Relaxed point defects in HgGeTeO6 (P312)

Each is one defect in a periodic cell, named by the atoms that it adds and removes. Nearby atoms may have rearranged, and its site needn't be the most stable one. Unless it was free, the lattice is the bulk crystal's, which may come from another functional.

O in place of one Te atom (Ge8Hg8O49Te7, charge +3, atomic moments summing to 2.6 μB), loosely relaxed in r2SCAN+rVV10:
72
Lattice="0 0 -9.8842 -5.072 -8.7849 0 -10.1439 0 0" pbc="T T T"
O -8.334 -0.047 -8.756
O -6.134 -1.612 -8.709
O -8.783 -2.853 -8.616
O -5.863 -4.285 -8.541
O -3.573 -2.66 -8.47
O -1.124 -1.584 -8.546
O -8.401 -8.702 -8.441
O -6.197 -6.989 -8.403
O -8.864 -5.993 -8.328
O -3.663 -6.02 -8.293
O -11.006 -4.426 -8.297
O -11.146 -7.743 -7.932
Ge -7.799 -1.52 -7.843
Te -5.201 -2.78 -7.476
Ge -5.399 -5.639 -7.387
Te -10.305 -2.832 -7.434
Ge -2.663 -1.362 -7.413
Te -7.786 -7.252 -7.34
O -13.363 -6.806 -7.291
Ge -10.203 -5.658 -7.051
O -11.528 -8.456 -7
O -9.27 -1.421 -6.601
O -6.848 -2.47 -6.525
O -4.194 -6.885 -6.368
O -4.659 -4.257 -6.368
O -4.266 -1.491 -6.396
O -7.074 -8.713 -6.343
O -6.843 -5.904 -6.276
O -1.702 -2.574 -6.337
O -9.298 -7.035 -6.151
O -9.597 -4.155 -6.214
O -11.78 -5.914 -6.143
Hg -12.628 -4.355 -4.871
Hg -7.528 -4.311 -4.869
Hg -10.132 -0.115 -4.903
Hg -4.962 -0.042 -4.778
O -8.462 -2.799 -3.574
O -3.373 -2.816 -3.562
O -5.933 -1.759 -3.575
O -8.11 -0.083 -3.562
O -10.965 -7.209 -3.494
O -5.885 -7.225 -3.535
O -13.528 -6.118 -3.5
O -8.464 -6.101 -3.483
O -10.68 -4.505 -3.486
O -5.573 -4.517 -3.528
O -11.02 -1.759 -3.549
O -3.031 -0.094 -3.483
Te -7.482 -7.379 -2.46
Ge -4.946 -5.95 -2.459
Te -10.039 -3.013 -2.468
Te -4.971 -3.033 -2.481
Ge -2.414 -1.555 -2.471
Ge -7.5 -1.546 -2.503
Te -12.577 -7.409 -2.45
Ge -10.038 -5.943 -2.425
O -6.573 -2.83 -1.455
O -9.07 -1.713 -1.456
O -14.179 -7.233 -1.378
O -9.058 -7.185 -1.352
O -11.604 -6.152 -1.352
O -6.502 -6.124 -1.396
O -9.432 -4.481 -1.369
O -4.311 -4.493 -1.391
O -11.616 -2.785 -1.399
O -3.977 -1.761 -1.439
O -6.863 -0.119 -1.425
O -1.776 -0.087 -1.38
Hg -4.952 -0.098 -0.175
Hg -7.617 -4.524 -0.073
Hg -12.62 -4.358 -0.043
Hg -10.167 -0.057 -0.011

O in place of one Te atom (Ge8Hg8O49Te7, charge +1, atomic moments summing to 2.6 μB), loosely relaxed in r2SCAN+rVV10:
72
Lattice="0 0 -9.8842 -5.072 -8.7849 0 -10.1439 0 0" pbc="T T T"
Hg -12.584 -4.377 -9.881
Hg -10.144 -0.002 -9.845
O -8.283 -0.031 -8.781
O -6.102 -1.626 -8.743
O -8.767 -2.859 -8.602
O -6.284 -6.961 -8.454
O -5.899 -4.283 -8.535
O -1.143 -1.667 -8.537
O -8.407 -8.744 -8.427
O -3.754 -6.016 -8.373
O -3.568 -2.718 -8.449
O -8.941 -6.04 -8.278
O -11.007 -4.446 -8.223
O -11.134 -7.712 -7.863
Ge -7.803 -1.462 -7.888
Te -5.216 -2.775 -7.484
O -13.436 -6.884 -7.412
Ge -5.412 -5.661 -7.409
Te -10.284 -2.851 -7.41
Ge -2.633 -1.41 -7.41
Te -7.811 -7.275 -7.335
O -11.56 -8.462 -6.97
Ge -10.245 -5.695 -6.933
O -9.264 -1.427 -6.596
O -6.85 -2.412 -6.541
O -7.038 -8.732 -6.371
O -4.271 -6.918 -6.447
O -4.725 -4.254 -6.364
O -4.241 -1.525 -6.392
O -6.847 -5.93 -6.282
O -1.667 -2.574 -6.283
O -9.518 -4.161 -6.218
O -9.251 -7.084 -6.078
O -11.723 -5.996 -6.038
Hg -2.538 -4.397 -4.976
Hg -7.496 -4.285 -4.899
Hg -10.11 -0.093 -4.94
Hg -4.993 -0.051 -4.795
O -8.46 -2.783 -3.587
O -3.361 -2.811 -3.56
O -5.931 -1.755 -3.593
O -8.097 -0.068 -3.582
O -10.943 -7.201 -3.474
O -5.881 -7.219 -3.537
O -13.525 -6.109 -3.53
O -8.445 -6.075 -3.461
O -10.664 -4.485 -3.471
O -5.563 -4.505 -3.533
O -11.008 -1.722 -3.535
O -3.035 -0.076 -3.491
Te -12.572 -7.385 -2.467
Te -7.473 -7.375 -2.454
Ge -4.928 -5.941 -2.468
Te -10.035 -2.993 -2.469
Te -4.959 -3.02 -2.485
Ge -7.498 -1.537 -2.512
Ge -2.412 -1.537 -2.469
Ge -10.027 -5.918 -2.424
O -6.571 -2.83 -1.476
O -9.057 -1.704 -1.465
O -6.846 -0.104 -1.459
O -14.154 -7.196 -1.403
O -11.596 -6.135 -1.35
O -6.49 -6.109 -1.404
O -9.427 -4.462 -1.351
O -4.298 -4.476 -1.4
O -11.623 -2.786 -1.403
O -3.989 -1.729 -1.446
O -1.781 -0.078 -1.377
O -9.052 -7.166 -1.342
Hg -4.988 -0.045 -0.141
Hg -7.646 -4.545 -0.036

O in place of one Te atom (Ge8Hg8O49Te7, charge -1, atomic moments summing to 0.8 μB), loosely relaxed in r2SCAN+rVV10:
72
Lattice="0 0 -9.8842 -5.072 -8.7849 0 -10.1439 0 0" pbc="T T T"
Hg -10.095 -0.023 -9.857
Hg -2.58 -4.389 -9.844
O -3.478 -5.83 -8.574
O -13.416 -8.762 -8.544
O -8.179 -8.691 -8.452
O -10.817 -7.116 -8.529
O -5.949 -7.034 -8.52
O -5.814 -4.22 -8.461
O -8.59 -2.73 -8.454
O -3.567 -2.565 -8.458
O -1.013 -1.673 -8.487
O -6.089 -1.474 -8.45
O -8.532 -5.934 -8.391
O -10.786 -4.419 -8.394
Ge -4.941 -5.691 -7.618
Ge -7.739 -1.32 -7.515
Te -7.504 -7.225 -7.405
Te -10.189 -2.927 -7.392
Te -5.143 -2.767 -7.386
Ge -2.545 -1.382 -7.41
Ge -10.181 -5.877 -7.315
O -12.888 -7.49 -6.905
O -6.884 -8.745 -6.372
O -6.43 -6.002 -6.364
O -4.477 -4.265 -6.377
O -9.257 -1.597 -6.362
O -14.067 -7.1 -6.316
O -9.051 -7.041 -6.272
O -9.527 -4.369 -6.272
O -1.648 -2.686 -6.333
O -6.736 -2.491 -6.337
O -4.145 -1.48 -6.325
O -12.377 -8.63 -6.222
O -11.584 -6.1 -6.166
Hg -12.658 -4.497 -5.059
Hg -10.16 -8.679 -4.993
Hg -7.584 -4.409 -5.03
Hg -10.165 -0.056 -4.915
O -6.018 -7.186 -3.554
O -13.649 -6.088 -3.562
O -5.746 -4.454 -3.598
O -3.483 -2.806 -3.567
O -6.062 -1.669 -3.567
O -11.086 -7.232 -3.527
O -8.577 -6.113 -3.517
O -10.786 -4.494 -3.519
O -8.571 -2.806 -3.544
O -11.13 -1.739 -3.508
O -8.292 -0.068 -3.529
O -3.155 -0.083 -3.522
Te -12.704 -7.374 -2.47
Te -7.6 -7.393 -2.464
Ge -10.145 -5.943 -2.469
Ge -5.085 -5.895 -2.511
Te -10.16 -3.024 -2.465
Te -5.098 -2.971 -2.533
Ge -7.64 -1.523 -2.49
Ge -2.549 -1.546 -2.467
O -4.489 -4.442 -1.478
O -9.194 -7.208 -1.398
O -4.161 -7.161 -1.444
O -11.716 -6.104 -1.439
O -6.65 -6.083 -1.438
O -9.514 -4.491 -1.401
O -11.777 -2.851 -1.399
O -6.682 -2.784 -1.448
O -9.203 -1.732 -1.418
O -4.132 -1.697 -1.441
O -7.014 -0.081 -1.431
O -1.876 -0.091 -1.405
Hg -7.638 -4.395 -0.011
Hg -5.057 -0.033 -0.012

O in place of one Te atom (Ge8Hg8O49Te7, charge -3, atomic moments summing to 0.9 μB), loosely relaxed in r2SCAN+rVV10:
72
Lattice="0 0 -9.8842 -5.072 -8.7849 0 -10.1439 0 0" pbc="T T T"
Hg -12.608 -4.549 -9.822
Hg -7.543 -4.328 -9.813
Hg -14.801 -8.761 -9.613
Hg -10.494 -8.754 -9.587
O -10.971 -6.783 -8.946
O -7.85 -0.161 -8.657
O -8.431 -6.051 -8.579
O -10.631 -4.289 -8.597
O -5.891 -1.899 -8.506
O -11.033 -1.628 -8.461
O -3.157 -0.119 -8.525
O -5.941 -7.258 -8.396
O -5.55 -4.648 -8.375
O -3.352 -2.945 -8.441
O -8.415 -2.77 -8.444
O -13.531 -6.071 -8.207
Ge -10.127 -5.869 -7.657
Te -7.624 -7.399 -7.475
Ge -2.487 -1.555 -7.451
O -12.59 -6.817 -7.377
Te -4.994 -3.118 -7.373
Te -10.01 -2.912 -7.427
Ge -7.426 -1.316 -7.359
Ge -5.013 -6.083 -7.17
O -9.282 -7.156 -6.556
O -11.778 -5.899 -6.633
O -9.506 -4.488 -6.423
O -6.598 -2.87 -6.358
O -11.616 -2.751 -6.354
O -3.996 -1.836 -6.361
O -9.066 -1.648 -6.357
O -6.726 -6.135 -6.329
O -6.673 -0.115 -6.295
O -2.022 -0.079 -6.343
O -4.428 -4.526 -6.179
O -4.238 -7.243 -6.072
Hg -7.625 -4.386 -4.991
Hg -2.537 -4.366 -4.954
Hg -5.046 -0.082 -4.992
Hg -0.097 -0.036 -4.977
O -13.379 -8.778 -3.567
O -11.174 -7.024 -3.614
O -8.626 -5.987 -3.563
O -10.84 -4.334 -3.594
O -8.623 -2.699 -3.552
O -8.358 -8.768 -3.537
O -6.112 -7.082 -3.491
O -3.611 -5.975 -3.531
O -5.79 -4.375 -3.452
O -3.545 -2.707 -3.467
O -6.107 -1.679 -3.502
O -1.053 -1.579 -3.543
Te -12.754 -7.282 -2.553
Ge -10.215 -5.81 -2.525
Te -10.217 -2.871 -2.489
Ge -7.67 -1.425 -2.496
Te -7.703 -7.286 -2.447
Ge -5.157 -5.834 -2.43
Te -5.136 -2.898 -2.398
Ge -2.629 -1.411 -2.418
O -12.068 -8.738 -1.51
O -9.321 -7.094 -1.463
O -11.828 -5.935 -1.525
O -9.582 -4.367 -1.473
O -7.041 -8.754 -1.419
O -4.179 -7.11 -1.422
O -6.733 -5.997 -1.369
O -6.759 -2.696 -1.37
O -1.66 -2.705 -1.424
O -9.245 -1.59 -1.445
O -4.204 -1.583 -1.354
O -4.51 -4.389 -1.347

O in place of one Ge atom (Ge7Hg8O49Te8, charge +2, atomic moments summing to 1.9 μB), loosely relaxed in r2SCAN+rVV10:
72
Lattice="0 0 -9.8842 -5.072 -8.7849 0 -10.1439 0 0" pbc="T T T"
Hg -5.068 -0.002 -9.839
O -5.958 -6.961 -8.596
O -3.776 -6.243 -8.633
O -5.653 -4.27 -8.603
O -8.158 -8.643 -8.485
O -11.278 -7.065 -8.464
O -8.657 -5.978 -8.457
O -10.878 -4.349 -8.477
O -8.531 -2.79 -8.466
O -3.402 -2.663 -8.478
O -5.989 -1.689 -8.469
O -0.899 -1.549 -8.483
O -8.251 -0.083 -8.413
O -5.04 -6.079 -7.995
Ge -10.28 -5.822 -7.437
Te -10.148 -2.892 -7.415
Te -4.959 -2.931 -7.357
Ge -7.553 -1.541 -7.399
Ge -2.484 -1.341 -7.442
Te -12.781 -7.407 -7.285
Te -7.705 -7.174 -7.285
O -6.938 -8.667 -6.365
O -9.375 -7.116 -6.365
O -11.875 -5.965 -6.365
O -9.619 -4.41 -6.354
O -1.571 -2.604 -6.353
O -4.061 -1.524 -6.391
O -4.252 -4.338 -6.3
O -6.59 -2.779 -6.337
O -9.112 -1.702 -6.325
O -6.921 -0.069 -6.324
O -14.317 -7.275 -6.218
O -6.803 -5.904 -6.247
Hg -7.683 -4.403 -4.943
Hg -2.532 -4.334 -4.933
Hg -10.111 -0.065 -4.9
Hg -5.056 -0.028 -4.877
O -10.833 -4.448 -3.565
O -8.506 -2.827 -3.57
O -11.077 -1.651 -3.566
O -11.099 -7.17 -3.514
O -6.029 -7.154 -3.521
O -13.647 -6.092 -3.518
O -8.607 -6.072 -3.523
O -5.695 -4.44 -3.521
O -3.436 -2.77 -3.544
O -6.006 -1.698 -3.531
O -8.21 -0.079 -3.518
O -3.156 -0.036 -3.526
Te -12.693 -7.366 -2.452
Te -7.614 -7.333 -2.454
Ge -10.174 -5.912 -2.463
Ge -5.072 -5.904 -2.485
Te -10.135 -2.976 -2.525
Te -5.042 -2.978 -2.464
Ge -7.555 -1.512 -2.476
Ge -2.51 -1.466 -2.475
O -9.54 -4.45 -1.454
O -9.132 -1.73 -1.467
O -9.219 -7.168 -1.393
O -4.16 -7.201 -1.407
O -11.744 -6.053 -1.396
O -6.651 -6.034 -1.402
O -4.385 -4.458 -1.417
O -6.636 -2.779 -1.404
O -11.698 -2.726 -1.443
O -4.079 -1.679 -1.428
O -6.96 -0.056 -1.391
O -1.887 -0.031 -1.408
Hg -10.057 -0.106 -0.074
Hg -7.649 -4.389 -0.035
Hg -2.538 -4.326 -0.034

O in place of one Ge atom (Ge7Hg8O49Te8, charge -2), loosely relaxed in r2SCAN+rVV10:
72
Lattice="0 0 -9.8842 -5.072 -8.7849 0 -10.1439 0 0" pbc="T T T"
Hg -10.123 -8.663 -9.818
Hg -5.118 -8.734 -9.808
Hg -7.666 -4.476 -9.799
O -5.679 -4.099 -9.045
O -6.14 -7.212 -8.585
O -3.468 -2.678 -8.637
O -8.696 -6.087 -8.485
O -10.866 -4.451 -8.461
O -8.653 -2.704 -8.526
O -1.011 -1.668 -8.455
O -6.124 -1.49 -8.528
O -11.287 -7.128 -8.369
O -3.26 -0.02 -8.436
O -13.468 -8.771 -8.273
O -3.53 -5.976 -8.215
Te -5.152 -2.951 -7.726
Te -7.56 -7.283 -7.406
Ge -10.212 -5.925 -7.385
O -4.697 -5.637 -7.432
Te -10.204 -2.967 -7.419
Ge -7.661 -1.503 -7.418
Ge -2.613 -1.472 -7.44
Te -12.759 -7.394 -7.108
O -4.378 -4.461 -6.636
O -6.702 -2.889 -6.563
O -4.194 -1.815 -6.455
O -9.273 -7.208 -6.386
O -9.578 -4.444 -6.374
O -1.669 -2.778 -6.369
O -9.189 -1.771 -6.304
O -6.906 -0.17 -6.294
O -1.995 -0.078 -6.338
O -11.695 -6.057 -6.198
O -6.812 -6.067 -6.236
O -14.039 -7.271 -5.811
Hg -7.609 -4.426 -5.008
Hg -4.963 -0.054 -5.01
Hg -0.073 -0.05 -5.006
Hg -2.553 -4.402 -4.939
O -8.194 -8.771 -3.55
O -5.645 -4.392 -3.575
O -3.439 -2.704 -3.59
O -11.069 -1.636 -3.559
O -6.001 -1.614 -3.579
O -11.039 -7.133 -3.474
O -5.959 -7.121 -3.518
O -13.565 -5.99 -3.468
O -8.555 -6.023 -3.509
O -10.739 -4.398 -3.501
O -8.504 -2.744 -3.532
O -8.208 -0.005 -3.475
Te -7.558 -7.297 -2.476
Ge -5.027 -5.839 -2.481
Te -10.1 -2.91 -2.467
Te -5.043 -2.906 -2.511
Ge -7.563 -1.446 -2.468
Ge -2.505 -1.447 -2.497
Te -12.639 -7.318 -2.433
Ge -10.11 -5.846 -2.445
O -4.348 -4.376 -1.488
O -6.639 -2.729 -1.47
O -4.085 -1.61 -1.472
O -14.232 -7.096 -1.378
O -9.148 -7.109 -1.392
O -11.667 -6.029 -1.356
O -6.604 -5.998 -1.439
O -9.478 -4.387 -1.383
O -1.567 -2.715 -1.44
O -9.159 -1.607 -1.414
O -6.925 -0.008 -1.366
O -1.874 -0.01 -1.439
Hg -2.562 -4.401 -0.003

O in place of one Ge atom (Ge7Hg8O49Te8, charge +1, atomic moments summing to 0.9 μB), loosely relaxed in r2SCAN+rVV10:
72
Lattice="0 0 -9.8842 -5.072 -8.7849 0 -10.1439 0 0" pbc="T T T"
Hg -10.132 -8.781 -9.833
O -5.938 -6.97 -8.614
O -3.761 -6.248 -8.65
O -5.643 -4.258 -8.618
O -8.145 -8.639 -8.483
O -11.281 -7.069 -8.479
O -8.665 -5.992 -8.468
O -10.875 -4.355 -8.497
O -8.536 -2.796 -8.465
O -3.411 -2.635 -8.482
O -5.996 -1.671 -8.476
O -0.901 -1.562 -8.473
O -8.255 -0.089 -8.425
O -5.024 -6.098 -8.003
Ge -10.279 -5.824 -7.445
Te -10.154 -2.911 -7.41
Te -4.966 -2.916 -7.368
Ge -7.563 -1.541 -7.402
Ge -2.486 -1.34 -7.435
Te -12.782 -7.411 -7.301
Te -7.696 -7.169 -7.272
O -6.946 -8.688 -6.356
O -9.393 -7.141 -6.388
O -11.877 -5.973 -6.38
O -9.647 -4.42 -6.355
O -1.585 -2.622 -6.353
O -4.063 -1.528 -6.383
O -6.805 -5.933 -6.278
O -4.246 -4.325 -6.318
O -6.586 -2.765 -6.348
O -9.122 -1.708 -6.329
O -6.932 -0.069 -6.333
O -14.311 -7.268 -6.236
Hg -7.642 -4.407 -4.944
Hg -2.53 -4.334 -4.935
Hg -10.123 -0.055 -4.911
Hg -5.056 -0.025 -4.878
O -10.834 -4.443 -3.551
O -8.52 -2.802 -3.557
O -11.078 -1.646 -3.554
O -11.1 -7.166 -3.523
O -6.025 -7.149 -3.511
O -13.639 -6.081 -3.517
O -8.61 -6.079 -3.514
O -5.668 -4.434 -3.515
O -3.433 -2.765 -3.53
O -6.006 -1.693 -3.521
O -8.219 -0.074 -3.516
O -3.15 -0.036 -3.517
Te -12.688 -7.366 -2.455
Te -7.615 -7.329 -2.451
Ge -10.171 -5.913 -2.462
Ge -5.066 -5.894 -2.479
Te -10.131 -2.967 -2.514
Te -5.041 -2.976 -2.455
Ge -7.567 -1.514 -2.474
Ge -2.507 -1.463 -2.465
O -14.297 -7.197 -1.411
O -9.219 -7.17 -1.384
O -11.737 -6.064 -1.397
O -6.65 -6.029 -1.399
O -4.39 -4.453 -1.399
O -9.539 -4.449 -1.449
O -6.64 -2.781 -1.4
O -11.696 -2.721 -1.432
O -9.131 -1.731 -1.437
O -4.08 -1.674 -1.418
O -6.958 -0.057 -1.395
O -1.89 -0.025 -1.398
Hg -10.066 -0.109 -0.071
Hg -7.653 -4.4 -0.021
Hg -2.543 -4.324 -0.028

O in place of one Ge atom (Ge7Hg8O49Te8, charge -1, atomic moments summing to 0.9 μB), loosely relaxed in r2SCAN+rVV10:
72
Lattice="0 0 -9.8842 -5.072 -8.7849 0 -10.1439 0 0" pbc="T T T"
Hg -5.134 -8.752 -9.826
Hg -10.102 -8.698 -9.846
Hg -7.668 -4.462 -9.84
O -5.718 -4.245 -8.83
O -6.127 -7.218 -8.593
O -3.51 -2.702 -8.595
O -8.685 -6.081 -8.49
O -10.883 -4.465 -8.462
O -8.654 -2.739 -8.507
O -1.035 -1.696 -8.466
O -6.146 -1.554 -8.534
O -11.277 -7.132 -8.411
O -3.271 -0.028 -8.432
O -8.372 0 -8.333
O -3.522 -5.933 -8.244
Te -5.162 -2.928 -7.641
Te -7.551 -7.282 -7.416
Ge -10.203 -5.93 -7.396
O -4.671 -5.623 -7.417
Te -10.228 -2.981 -7.417
Ge -7.69 -1.519 -7.417
Ge -2.615 -1.467 -7.428
Te -12.74 -7.41 -7.184
O -4.355 -4.475 -6.584
O -6.707 -2.859 -6.497
O -9.274 -7.211 -6.394
O -9.604 -4.45 -6.364
O -1.688 -2.785 -6.363
O -4.195 -1.798 -6.411
O -6.798 -6.051 -6.262
O -9.224 -1.75 -6.322
O -6.964 -0.158 -6.289
O -1.978 -0.071 -6.347
O -11.723 -6.089 -6.228
O -14.177 -7.24 -6.015
Hg -7.621 -4.451 -4.996
Hg -0.059 -0.052 -4.968
Hg -4.981 -0.011 -4.982
Hg -12.625 -4.398 -4.898
O -8.188 -8.77 -3.553
O -5.636 -4.388 -3.568
O -3.428 -2.71 -3.576
O -11.062 -1.637 -3.563
O -5.989 -1.605 -3.568
O -13.272 -8.778 -3.491
O -11.038 -7.117 -3.484
O -5.953 -7.119 -3.52
O -13.572 -5.999 -3.499
O -8.55 -6.023 -3.512
O -10.713 -4.39 -3.502
O -8.486 -2.734 -3.531
Te -7.555 -7.296 -2.476
Ge -5.022 -5.834 -2.479
Te -10.082 -2.897 -2.47
Te -5.035 -2.905 -2.507
Ge -7.551 -1.437 -2.469
Ge -2.499 -1.44 -2.501
Te -12.635 -7.307 -2.437
Ge -10.1 -5.843 -2.443
O -4.363 -4.375 -1.456
O -6.625 -2.723 -1.451
O -4.071 -1.616 -1.462
O -11.986 -8.783 -1.376
O -14.223 -7.086 -1.382
O -9.144 -7.104 -1.393
O -11.666 -6.013 -1.37
O -6.601 -5.993 -1.439
O -9.476 -4.377 -1.383
O -11.692 -2.697 -1.443
O -9.145 -1.594 -1.414
O -1.872 -0.006 -1.439
Hg -2.522 -4.343 -0.045

Hg in place of one O atom (Ge8Hg9O47Te8, charge +2), loosely relaxed in r2SCAN+rVV10:
72
Lattice="0 0 -9.8842 -5.072 -8.7849 0 -10.1439 0 0" pbc="T T T"
Hg -12.442 -4.405 -9.858
Hg -5.482 -4.748 -9.453
O -8.157 -8.782 -8.471
O -10.997 -7.055 -8.482
O -3.321 -2.784 -8.493
O -8.477 -2.69 -8.469
O -11.004 -1.61 -8.453
O -5.949 -1.611 -8.522
O -13.22 -8.769 -8.441
O -5.881 -7.099 -8.358
O -8.466 -5.997 -8.42
O -10.628 -4.372 -8.444
O -3.48 -6.029 -8.305
Te -4.978 -2.918 -7.461
Te -12.532 -7.338 -7.372
Te -7.561 -7.328 -7.374
Ge -10.053 -5.823 -7.359
Te -10.05 -2.881 -7.36
Ge -7.497 -1.451 -7.423
Ge -2.451 -1.457 -7.427
Ge -4.93 -6.073 -7.037
O -6.593 -2.79 -6.429
O -4.029 -1.68 -6.393
O -6.79 -0.041 -6.366
O -9.14 -7.114 -6.325
O -6.589 -6.06 -6.252
O -11.625 -6.016 -6.322
O -9.429 -4.374 -6.312
O -4.431 -4.44 -6.339
O -11.655 -2.706 -6.336
O -9.05 -1.621 -6.33
O -1.849 -0.018 -6.328
O -14.071 -7.265 -6.154
Hg -7.634 -4.336 -4.903
Hg -2.546 -4.349 -4.943
Hg -10.181 -0.099 -4.89
Hg -5.027 -0.028 -4.923
O -3.554 -6.07 -3.571
O -10.874 -4.403 -3.572
O -5.734 -4.401 -3.613
O -3.558 -2.68 -3.569
O -6.16 -1.646 -3.566
O -8.344 -8.754 -3.493
O -11.165 -7.163 -3.515
O -6.12 -7.125 -3.545
O -8.647 -5.994 -3.496
O -8.663 -2.733 -3.533
O -1.094 -1.616 -3.546
O -8.343 -0.039 -3.506
Ge -5.128 -5.873 -2.591
Te -12.766 -7.349 -2.464
Ge -10.258 -5.872 -2.518
Te -10.278 -2.902 -2.518
Te -5.154 -2.901 -2.545
Ge -7.703 -1.484 -2.457
Te -7.685 -7.281 -2.438
Ge -2.647 -1.42 -2.448
O -4.437 -4.417 -1.519
O -6.746 -2.802 -1.454
O -7.054 -8.763 -1.393
O -9.271 -7.06 -1.368
O -4.232 -7.109 -1.416
O -11.814 -6.046 -1.414
O -6.674 -5.952 -1.421
O -9.765 -4.404 -1.429
O -1.703 -2.699 -1.43
O -9.268 -1.697 -1.396
O -4.224 -1.639 -1.422
O -7.075 -0.039 -1.393
Hg -8.105 -4.304 -0.091
Hg -10.156 -8.735 -0.015
Hg -10.116 -0.012 -0.006

Hg in place of one O atom (Ge8Hg9O47Te8, charge +4), loosely relaxed in r2SCAN+rVV10:
72
Lattice="0 0 -9.8842 -5.072 -8.7849 0 -10.1439 0 0" pbc="T T T"
Hg -12.415 -4.327 -9.871
Hg -5.259 -5.423 -9.723
O -13.258 -8.767 -8.469
O -8.124 -8.733 -8.503
O -10.995 -7.084 -8.495
O -8.495 -2.74 -8.48
O -11.035 -1.657 -8.508
O -5.97 -1.744 -8.549
O -5.824 -6.986 -8.359
O -8.445 -5.941 -8.446
O -10.684 -4.395 -8.438
O -3.436 -2.753 -8.425
O -3.466 -5.968 -8.213
Ge -7.561 -1.473 -7.466
Te -12.524 -7.367 -7.378
Te -7.564 -7.268 -7.385
Ge -10.071 -5.832 -7.379
Te -10.077 -2.911 -7.377
Ge -2.403 -1.378 -7.441
Te -4.945 -2.698 -7.253
Ge -4.894 -6.049 -6.907
O -6.803 -8.722 -6.411
O -4.459 -4.344 -6.383
O -6.615 -2.781 -6.391
O -11.684 -2.67 -6.355
O -9.084 -1.634 -6.365
O -6.781 -0.095 -6.425
O -9.132 -7.099 -6.347
O -11.617 -6.063 -6.31
O -6.591 -5.987 -6.262
O -9.474 -4.385 -6.314
O -3.961 -1.475 -6.291
O -14.046 -7.286 -6.115
Hg -12.593 -4.355 -4.939
Hg -7.716 -4.357 -4.858
Hg -10.158 -0.17 -4.862
Hg -10.193 -8.669 -4.85
O -6.139 -7.143 -3.671
O -5.717 -4.354 -3.657
O -8.702 -6.057 -3.568
O -3.543 -6.049 -3.599
O -3.249 -0.034 -3.56
O -11.192 -7.125 -3.495
O -10.838 -4.416 -3.537
O -8.631 -2.721 -3.532
O -3.526 -2.746 -3.54
O -1.064 -1.67 -3.545
O -6.134 -1.62 -3.545
O -8.333 -0.021 -3.495
Ge -5.166 -5.88 -2.753
Te -7.704 -7.324 -2.536
Ge -10.243 -5.877 -2.473
Te -10.229 -2.928 -2.494
Te -5.138 -2.883 -2.532
Ge -7.683 -1.462 -2.458
Ge -2.615 -1.449 -2.468
Te -12.78 -7.329 -2.448
O -6.733 -5.928 -1.599
O -7.02 -8.757 -1.455
O -4.302 -7.102 -1.466
O -4.453 -4.429 -1.503
O -9.254 -7.103 -1.409
O -11.83 -6.035 -1.391
O -9.696 -4.421 -1.4
O -6.72 -2.783 -1.436
O -1.659 -2.685 -1.406
O -9.222 -1.719 -1.384
O -4.186 -1.636 -1.419
O -7.086 -0.019 -1.372
Hg -7.91 -4.285 -0.125
Hg -10.142 -0.113 -0.073
Hg -10.153 -8.751 -0.047

Hg in place of one O atom (Ge8Hg9O47Te8, charge +3, atomic moments summing to 0.8 μB), loosely relaxed in r2SCAN+rVV10:
72
Lattice="0 0 -9.8842 -5.072 -8.7849 0 -10.1439 0 0" pbc="T T T"
Hg -12.423 -4.395 -9.871
Hg -5.451 -4.955 -9.486
O -5.955 -1.664 -8.564
O -13.226 -8.763 -8.455
O -8.144 -8.756 -8.488
O -10.996 -7.051 -8.492
O -3.346 -2.781 -8.497
O -8.488 -2.697 -8.48
O -11.014 -1.613 -8.479
O -5.864 -7.024 -8.372
O -8.455 -5.962 -8.426
O -10.646 -4.369 -8.443
O -3.487 -6 -8.257
Te -12.522 -7.347 -7.377
Te -7.563 -7.3 -7.378
Ge -10.06 -5.812 -7.365
Te -10.062 -2.883 -7.366
Te -4.958 -2.861 -7.42
Ge -7.516 -1.458 -7.445
Ge -2.437 -1.423 -7.439
Ge -4.904 -6.076 -6.953
O -6.877 -8.769 -6.362
O -6.599 -2.802 -6.445
O -4.016 -1.617 -6.389
O -6.765 -0.064 -6.402
O -9.138 -7.1 -6.335
O -11.623 -6.027 -6.317
O -9.441 -4.367 -6.311
O -4.428 -4.407 -6.335
O -11.671 -2.688 -6.349
O -9.057 -1.619 -6.344
O -6.584 -6.038 -6.241
O -14.047 -7.292 -6.127
Hg -10.132 -8.771 -4.892
Hg -2.516 -4.351 -4.928
Hg -7.659 -4.337 -4.88
Hg -10.185 -0.125 -4.868
O -6.125 -7.132 -3.558
O -3.56 -6.057 -3.557
O -10.864 -4.412 -3.563
O -5.738 -4.398 -3.594
O -3.558 -2.711 -3.553
O -6.164 -1.65 -3.557
O -1.096 -1.643 -3.552
O -8.339 -8.776 -3.516
O -11.179 -7.155 -3.508
O -8.658 -6.009 -3.504
O -8.658 -2.736 -3.528
O -8.348 -0.032 -3.5
Ge -5.143 -5.88 -2.602
Te -12.775 -7.347 -2.452
Te -7.697 -7.3 -2.458
Ge -10.255 -5.879 -2.503
Te -10.272 -2.914 -2.51
Te -5.157 -2.897 -2.529
Ge -7.707 -1.477 -2.457
Ge -2.646 -1.434 -2.456
O -4.452 -4.415 -1.48
O -7.051 -8.771 -1.409
O -9.274 -7.08 -1.375
O -4.248 -7.104 -1.405
O -11.816 -6.05 -1.404
O -6.695 -5.962 -1.442
O -9.758 -4.412 -1.413
O -6.749 -2.795 -1.438
O -1.7 -2.699 -1.426
O -9.266 -1.702 -1.395
O -4.223 -1.633 -1.422
O -7.081 -0.039 -1.386
Hg -8.053 -4.276 -0.119
Hg -10.164 -8.734 -0.024
Hg -10.13 -0.035 -0.026
